Relaxed structures from a DFT study of SiMe3(NMe2) adsorbed on amorphous Al2O3 with 7.2 F per nm²

They can include metastable forms and reference structures, such as a clean host or a free molecule. Learned potentials proposed many of the starting structures, and made any amorphous part.

A slab (Al36C5F8H21NO53Si), relaxed in r2SCAN+rVV10 with the first 52 atoms held:
125
Lattice="10.3634 0 0 -0.0736 10.699 0 0 0 32" pbc="T T F"
H 0.559 4.656 5
H 9.607 0.713 5.199
H 5.632 10.403 5.731
O 0.467 5.129 5.829
O 9.748 10.666 5.761
H 9.216 6.821 6.071
O 5.081 10.394 6.52
H 5.85 3.325 6.611
H 1.074 0.032 6.696
O 8.667 6.339 6.703
O 9.895 2.857 6.856
O 7.309 9.059 6.923
O 7.394 1.112 7.008
O 5.21 2.731 7.013
O 2.407 3.369 7.13
Al 9.449 4.684 7.081
Al 1.776 5.05 7.104
O 2.843 6.349 7.106
Al 8.641 10.293 7.097
O 1.708 0.529 7.281
Al 1.059 2.227 7.485
Al 5.694 1.061 7.626
O 7.882 4.029 7.639
O 9.609 8.793 7.656
Al 8.473 2.212 7.85
Al 5.698 9.097 7.78
Al 8.071 7.673 7.858
O 3.776 9.044 8.201
Al 3.864 3.176 8.336
O 0.419 4.942 8.326
O 9.387 0.712 8.424
Al 3.141 7.388 8.432
O 4.031 1.361 8.509
O 6.329 7.542 8.528
Al 2.936 10.63 8.5
O 5.972 10.427 8.972
Al 6.879 4.149 9.114
O 0.801 2.328 9.245
O 5.134 4.168 9.174
Al 10.305 8.272 9.16
O 1.593 7.613 9.329
O 9.011 7.104 9.36
O 7.605 2.534 9.503
O 2.728 4.054 9.619
Al 0.226 0.58 9.739
O 4.096 6.629 9.674
Al 0.954 4.024 9.782
O 1.936 10.629 9.955
O 7.274 5.504 10.122
Al 5.875 6.843 10.183
O 9.971 9.604 10.252
Al 4.009 4.947 10.604
Al 8.882 5.932 10.69
Al 5.891 10.096 10.688
O 10.065 4.587 10.884
Al 1.997 7.242 11.043
Al 8.125 1.857 11.051
O 9.802 1.272 11.229
O 6.333 8.375 11.225
O 7 0.58 11.475
O 2.483 5.622 11.532
O 5.22 5.71 11.646
O 0.326 7.452 11.659
Al 2.597 10.439 11.685
O 4.456 10.567 11.661
Al 10.083 9.141 11.906
O 2.777 8.538 11.981
O 8.03 3.249 12.126
O 2.285 1.446 12.324
O 5.208 2.518 12.341
O 8.625 5.936 12.472
O 0.902 10.192 12.593
Al 9.501 4.316 12.723
Al 0.438 1.21 12.75
Al 5.74 0.707 12.938
F 0.36 3.007 12.977
Al 7.059 8.464 12.97
O 8.842 8.53 12.955
Al 3.598 2.334 13.071
Al 6.636 3.193 13.235
Al 2.245 5.216 13.27
Al 9.932 6.946 13.32
Al 5.15 5.97 13.373
O 0.535 5.429 13.481
O 3.16 3.854 13.651
Al 2.747 8.133 13.718
O 6.602 9.993 13.672
O 3.466 6.516 13.831
O 6.478 7.063 13.881
F 4.255 1.019 14.062
O 9.507 1.153 14.059
O 6.817 1.684 14.097
O 6.125 4.653 14.064
F 1.053 7.87 14.154
O 8.665 4.1 14.425
Al 7.908 0.379 14.634
Al 7.575 5.629 14.621
F 3.432 9.256 14.694
F 9.01 6.724 14.847
Al 9.413 2.634 15.125
H 4.654 3.467 15.817
F 8.194 9.942 15.804
F 0.496 2.995 15.851
H 4.395 6.809 16.049
F 8.312 1.86 16.182
H 6.603 7.805 16.38
H 6.163 2.809 16.463
N 7.248 5.776 16.613
C 5.286 3.411 16.703
H 9.337 5.353 16.794
H 8.302 7.627 16.791
C 4.346 6.345 17.033
C 7.308 7.234 16.979
H 3.376 5.845 17.107
H 8.266 4.016 17.271
C 8.401 5.098 17.291
Si 5.691 5.098 17.353
H 4.726 2.877 17.477
H 4.369 7.151 17.768
H 7.075 7.366 18.039
H 8.46 5.42 18.332
C 5.97 4.973 19.197
H 6.636 4.151 19.462
H 4.998 4.761 19.653
H 6.348 5.886 19.659

A slab (Al36C5F8H21NO53Si), relaxed in r2SCAN+rVV10 with the first 52 atoms held:
125
Lattice="10.3634 0 0 -0.0736 10.699 0 0 0 32" pbc="T T F"
H 0.559 4.656 5
H 9.607 0.713 5.199
H 5.632 10.403 5.731
O 0.467 5.129 5.829
O 9.748 10.666 5.761
H 9.216 6.821 6.071
O 5.081 10.394 6.52
H 5.85 3.325 6.611
H 1.074 0.032 6.696
O 8.667 6.339 6.703
O 9.895 2.857 6.856
O 7.309 9.059 6.923
O 7.394 1.112 7.008
O 5.21 2.731 7.013
O 2.407 3.369 7.13
Al 9.449 4.684 7.081
Al 1.776 5.05 7.104
O 2.843 6.349 7.106
Al 8.641 10.293 7.097
O 1.708 0.529 7.281
Al 1.059 2.227 7.485
Al 5.694 1.061 7.626
O 7.882 4.029 7.639
O 9.609 8.793 7.656
Al 8.473 2.212 7.85
Al 5.698 9.097 7.78
Al 8.071 7.673 7.858
O 3.776 9.044 8.201
Al 3.864 3.176 8.336
O 0.419 4.942 8.326
O 9.387 0.712 8.424
Al 3.141 7.388 8.432
O 4.031 1.361 8.509
O 6.329 7.542 8.528
Al 2.936 10.63 8.5
O 5.972 10.427 8.972
Al 6.879 4.149 9.114
O 0.801 2.328 9.245
O 5.134 4.168 9.174
Al 10.305 8.272 9.16
O 1.593 7.613 9.329
O 9.011 7.104 9.36
O 7.605 2.534 9.503
O 2.728 4.054 9.619
Al 0.226 0.58 9.739
O 4.096 6.629 9.674
Al 0.954 4.024 9.782
O 1.936 10.629 9.955
O 7.274 5.504 10.122
Al 5.875 6.843 10.183
O 9.971 9.604 10.252
Al 4.009 4.947 10.604
Al 8.881 5.933 10.69
Al 5.897 10.1 10.686
O 10.064 4.594 10.879
Al 2 7.249 11.045
Al 8.13 1.859 11.05
O 9.802 1.263 11.228
O 6.341 8.372 11.206
O 7.007 0.582 11.478
O 2.486 5.632 11.534
O 5.221 5.705 11.644
O 0.331 7.459 11.666
Al 2.6 10.44 11.688
O 4.46 10.563 11.658
Al 10.089 9.147 11.907
O 2.783 8.539 11.99
O 8.038 3.243 12.138
O 2.297 1.446 12.329
O 5.228 2.491 12.359
O 8.64 5.942 12.477
O 0.906 10.197 12.595
Al 9.513 4.318 12.723
Al 0.444 1.216 12.751
Al 5.729 0.703 12.937
F 0.37 3.011 12.905
Al 7.063 8.435 12.935
O 8.848 8.545 12.965
Al 3.608 2.332 13.081
Al 6.653 3.168 13.255
Al 2.259 5.224 13.272
Al 9.945 6.951 13.328
Al 5.157 5.941 13.376
O 0.549 5.435 13.491
O 3.216 3.881 13.61
O 6.598 9.966 13.631
Al 2.765 8.132 13.728
O 6.496 7.039 13.839
O 3.482 6.516 13.858
O 9.483 1.147 14.044
F 4.256 1.009 14.069
O 6.823 1.665 14.136
O 6.151 4.636 14.063
F 1.064 7.875 14.162
O 8.714 4.107 14.432
Al 7.908 0.326 14.529
Al 7.602 5.622 14.618
F 3.439 9.263 14.702
F 9.006 6.749 14.863
Al 9.479 2.634 15.13
F 0.719 2.844 15.535
F 8.12 10.056 15.846
H 5.212 6.67 16.174
H 5.58 4.309 16.315
F 8.495 2.08 16.37
H -0.017 5.121 16.443
H 6.544 7.827 16.363
N 7.104 5.772 16.575
C 6.124 6.894 16.732
H 9.295 8.239 16.794
H 7.101 3.666 16.948
C 6.41 4.508 16.99
C 9.908 4.973 17.43
H 9.656 3.919 17.552
Si 8.479 6.092 17.791
H 5.848 7.007 17.784
C 8.969 7.876 17.765
H 6.02 4.611 18.003
H 8.179 8.545 18.107
H 0.325 5.191 18.166
H 9.807 7.98 18.462
C 7.821 5.681 19.492
H 7.689 4.61 19.65
H 6.885 6.184 19.74
H 8.567 6.027 20.214
